Relaxed surfaces of AgAlO2 (Pna21)

Miller indices refer to the conventional cell with roughly a = 5.4 Å, b = 7.0 Å, c = 5.4 Å. A slab's termination, or an adsorbate's site, needn't be the most stable one. Unless it was free, the lattice is the bulk crystal's, which may come from another functional.

A (100) slab with H added as an adsorbate (8 Ag, 8 Al, 1 H and 16 O atoms), relaxed in r2SCAN with the first 20 atoms held:
33
Lattice="5.4186 0 0 0 6.969 0 0 0 23.8036" pbc="T T F"
O 5.06 2.374 5.953
Ag 2.848 2.638 6.293
Ag 5.235 4.413 6.363
O 4.498 6.502 6.378
O 1.752 0.573 6.637
Al 2.849 6.261 6.73
Al 0.04 0.962 6.837
O 2.327 4.763 7.347
O 5.098 1.132 8.588
Al 2.717 4.274 9.008
Ag 2.754 0.861 9.207
O 4.423 3.914 9.164
Ag 5.394 5.968 9.432
O 1.731 2.903 9.455
Al 0.012 2.549 9.587
O 2.351 5.679 10.018
O 5.061 2.194 11.286
Al 2.721 6.034 11.716
O 4.44 6.388 11.848
Ag 2.685 2.483 11.871
O 1.698 0.402 12.205
Al 5.413 0.797 12.278
Ag 0.012 4.29 12.284
O 2.42 4.681 12.843
O 4.998 1.254 13.964
Ag 2.639 0.996 14.437
Al 5.379 2.825 14.574
Al 2.593 4.335 14.567
Ag 5.192 5.992 14.656
O 1.578 3.008 15.07
O 4.206 3.939 15.122
O 2.106 5.846 15.423
H 2.162 5.819 16.383

A (100) slab (8 Ag, 8 Al and 16 O atoms), relaxed in r2SCAN:
32
Lattice="5.4051 0 0 0 6.9726 0 0 0 23.9876" pbc="T T F"
O 5.051 1.113 7.278
Ag 2.837 0.838 7.634
O 4.494 3.957 7.706
Ag 5.217 6.047 7.681
O 1.756 2.909 7.973
Al 2.847 4.194 8.069
Al 0.043 2.523 8.166
O 2.319 5.688 8.692
O 5.077 2.353 9.914
Al 2.709 6.185 10.351
O 4.415 6.541 10.499
Ag 2.74 2.64 10.559
O 1.728 0.591 10.79
Ag 5.373 4.482 10.763
Al 0.009 0.94 10.92
O 2.339 4.789 11.372
O 5.041 1.303 12.616
Al 2.711 4.427 13.068
Ag 2.671 0.995 13.224
O 4.431 4.077 13.198
Ag 0.037 6.126 13.428
O 1.713 3.055 13.488
Al 0.006 2.699 13.637
O 2.375 5.839 14.073
O 5.022 2.201 15.295
Al 2.745 6.01 15.821
Al 0.144 0.708 15.919
O 4.458 6.395 16.014
O 1.791 0.471 16.282
Ag 2.515 2.56 16.307
Ag 0.135 4.324 16.353
O 2.348 4.6 16.71

A (110) slab (12 Ag, 12 Al and 24 O atoms), relaxed in r2SCAN with the first 16 atoms held:
48
Lattice="5.4051 0 0 0 8.851 0 0 0 26.7707" pbc="T T F"
Ag 2.716 1.739 11.495
Ag 0.013 6.55 11.989
O 2.367 7.055 12.091
O 5.07 4.244 12.5
Ag 2.716 4.748 12.602
Ag 0.013 0.709 13.096
O 2.367 0.687 13.61
Al 2.724 7.809 13.646
O 4.434 7.611 14.009
Al 0.022 3.792 14.168
O 1.732 3.392 14.273
O 4.434 2.414 14.613
Al 2.724 2.013 14.718
O 1.732 7.046 14.877
Al 0.022 6.847 15.24
O 5.07 5.119 15.276
Ag 0.982 2.323 7.721
O 2.424 3.822 7.719
Ag 3.682 2.163 7.845
Ag 3.511 7.951 7.839
O 5.093 0.651 8.144
Ag 0.179 6.178 9.089
O 2.45 6.345 9.187
Al 2.739 4.564 9.279
O 4.424 4.388 9.734
Al 0.065 0.458 9.89
O 1.761 0.093 10.04
O 4.454 7.957 10.396
Al 2.731 7.572 10.469
O 1.734 3.852 10.551
O 5.079 1.833 10.92
Al 0.031 3.563 10.908
Ag 2.749 5.128 15.611
Ag 5.401 0.987 16.198
O 2.346 1.554 16.379
O 5.066 7.604 16.787
Ag 2.726 8.186 17.007
Ag 5.387 3.988 17.352
O 2.326 4.058 17.749
Al 2.65 2.33 17.954
O 4.348 2.188 18.337
Al 2.825 5.506 18.499
O 1.71 6.762 18.537
Al 5.404 7.131 18.497
O 4.467 5.689 18.81
Al 0.038 1.165 19.165
O 1.624 1.704 19.172
O 4.962 8.452 19.495

A (210) slab (20 Ag, 20 Al and 40 O atoms), relaxed in r2SCAN:
80
Lattice="5.4051 0 0 0 14.973 0 0 0 27.1391" pbc="T T F"
O 2.379 10.479 7.318
Ag 4.234 10.698 7.954
O 4.678 13.818 8.196
Ag 0.271 0.994 8.293
O 2.584 0.988 8.303
O 4.919 4.845 8.31
Ag 0.477 6.622 8.406
Al 3.069 14.321 8.413
Ag 2.818 5.278 8.527
Al 1.768 10.005 8.833
O 1.663 8.217 8.915
O 1.924 13.346 9.136
O 0.435 11.111 9.231
Al 0.275 12.877 9.323
Al 2.758 2.065 9.703
O 4.476 2.418 9.75
O 1.706 3.466 9.665
Al 5.399 3.917 9.711
Al 2.401 7.939 10.493
Ag 4.957 9.491 10.591
O 4.054 7.436 10.739
O 2.33 9.738 10.742
O 5.025 13.321 10.911
Ag 0.005 0.672 11.119
O 2.374 1.157 11.18
O 4.997 4.775 11.233
Ag 2.716 13.796 11.365
O 1.427 6.913 11.495
Ag 2.559 4.778 11.569
Al 5.15 6.466 11.714
Al 2.587 10.598 12.287
O 1.623 12.033 12.349
O 4.294 10.98 12.423
Al 5.323 12.398 12.383
Ag 5.34 3.158 12.847
Al 2.649 1.434 12.896
O 4.326 1.082 13.294
O 2.288 3.102 13.295
O 4.827 6.773 13.436
Ag 5.221 9.104 13.492
Ag 2.518 7.316 13.647
O 2.125 9.647 13.703
O 1.624 0.365 13.845
O 4.991 13.318 13.844
Al 5.352 0.013 14.243
Ag 2.637 13.262 14.292
O 1.592 5.44 14.716
Al 2.62 4.022 14.756
O 4.325 4.386 14.79
Al 5.289 5.822 14.852
Al 2.447 9.953 15.425
O 4.13 9.507 15.644
Ag 5.262 11.642 15.57
Ag 0.014 2.624 15.774
O 2.295 11.645 15.906
O 5.076 0.29 15.959
Ag 2.708 0.775 16.02
O 2.322 3.099 16.228
O 5.032 6.682 16.397
O 1.351 8.984 16.4
Ag 2.255 6.929 16.548
Al 5.103 8.481 16.646
Al 2.696 12.502 17.429
O 1.774 14.001 17.389
Al 0.056 14.355 17.436
O 4.409 12.954 17.475
Al 2.978 3.543 17.816
O 3.138 5.309 17.908
O 4.626 3.074 18.003
O 4.365 8.203 18.224
Al 4.471 6.415 18.306
Ag 0.115 11.142 18.612
Al 0.366 2.099 18.726
Ag 3.18 9.797 18.733
Ag 2.974 0.453 18.846
O 5.286 0.459 18.836
O 2.217 11.575 18.829
O 1.975 2.602 18.943
Ag 1.531 5.722 19.185
O 5.082 5.941 19.821

A (010) slab (8 Ag, 8 Al and 16 O atoms), relaxed in r2SCAN:
32
Lattice="5.4051 0 0 0 5.452 0 0 0 27.3648" pbc="T T F"
O 1.652 0.162 7.043
Ag 3.122 1.544 7.374
Al 0.281 0.578 7.912
O 5.048 2.181 7.947
O 5.042 4.883 9.031
Ag 2.659 4.976 9.233
Al 5.383 3.181 9.36
O 1.657 2.911 9.731
O 4.366 2.636 10.681
Al 2.664 2.392 11.058
Ag 0.002 0.441 11.235
O 2.357 0.684 11.399
O 2.314 3.411 12.465
Ag 5.364 3.031 12.779
Al 2.672 5.106 12.8
O 4.372 5.268 13.222
O 1.669 0.184 14.143
Al 5.374 0.346 14.565
Ag 2.662 2.421 14.585
O 5.016 2.041 14.899
O 5.059 4.768 15.966
Ag 2.704 5.011 16.13
Al 5.366 3.06 16.306
O 1.663 2.816 16.683
O 4.36 2.541 17.633
Al 2.68 2.271 18.005
Ag 5.362 0.476 18.132
O 2.339 0.569 18.333
O 2.345 3.271 19.418
Al 2.983 4.874 19.453
Ag 0.419 3.908 19.991
O 4.354 5.29 20.322

A (110) slab (20 Ag, 20 Al and 40 O atoms), relaxed in r2SCAN with the first 32 atoms held:
80
Lattice="5.4051 0 0 0 8.851 0 0 0 35.3605" pbc="T T F"
O 2.367 0.687 13.61
Al 2.724 7.809 13.646
O 4.434 7.611 14.009
Al 0.022 3.792 14.168
O 1.732 3.392 14.273
O 4.434 2.414 14.613
Al 2.724 2.013 14.718
O 1.732 7.046 14.877
Al 0.022 6.847 15.24
O 5.07 5.119 15.276
Ag 2.716 5.097 15.79
Ag 0.013 1.058 16.284
O 2.367 1.562 16.386
O 5.07 7.602 16.795
Ag 2.716 8.106 16.897
Ag 0.013 4.067 17.391
Al 2.724 2.317 17.941
O 2.367 4.045 17.905
O 4.434 2.119 18.304
Al 0.022 7.151 18.463
O 1.732 6.751 18.568
O 4.434 5.772 18.908
Al 2.724 5.372 19.013
O 1.732 1.553 19.172
Al 0.022 1.355 19.535
O 5.07 8.477 19.571
Ag 2.716 8.455 20.085
Ag 0.013 4.416 20.579
O 2.367 4.92 20.681
O 5.07 2.109 21.089
Ag 2.716 2.614 21.192
Ag 0.013 7.425 21.686
Ag 1.153 2.288 7.737
O 2.46 3.89 7.666
Ag 3.871 2.373 7.783
Ag 2.748 8.75 7.964
O 5.154 0.756 8.154
Ag 0.119 6.209 9.175
O 2.366 6.35 9.23
Al 2.685 4.604 9.262
O 4.356 4.385 9.755
Al 0.01 0.472 9.896
O 1.708 0.073 10.115
O 4.4 7.97 10.365
O 1.675 3.817 10.492
Al 2.704 7.53 10.497
O 5.027 1.837 10.944
Al 5.387 3.567 10.908
Ag 2.662 1.864 11.472
Ag 0.013 6.572 12.066
O 2.371 6.996 12.126
O 5.078 4.262 12.506
Ag 2.722 4.67 12.573
Ag 0.014 0.735 13.062
Al 2.731 5.68 22.232
O 2.372 7.406 22.181
O 4.443 5.483 22.59
O 1.723 1.237 22.841
Al 0.019 1.654 22.754
O 4.422 0.284 23.211
Al 2.713 8.717 23.31
O 1.736 4.936 23.469
O 5.089 2.994 23.845
Al 0.029 4.726 23.834
Ag 2.755 2.995 24.167
Ag 5.387 7.706 24.782
O 2.33 8.263 24.968
O 5.065 5.471 25.381
Ag 2.727 6.045 25.596
Ag 5.383 1.862 25.933
O 2.328 1.929 26.311
Al 2.643 0.201 26.535
O 4.341 0.056 26.916
Al 2.822 3.371 27.08
O 1.706 4.624 27.13
Al 5.402 4.999 27.091
O 4.463 3.556 27.398
Al 0.033 7.891 27.75
O 1.616 8.443 27.76
O 4.965 6.325 28.084
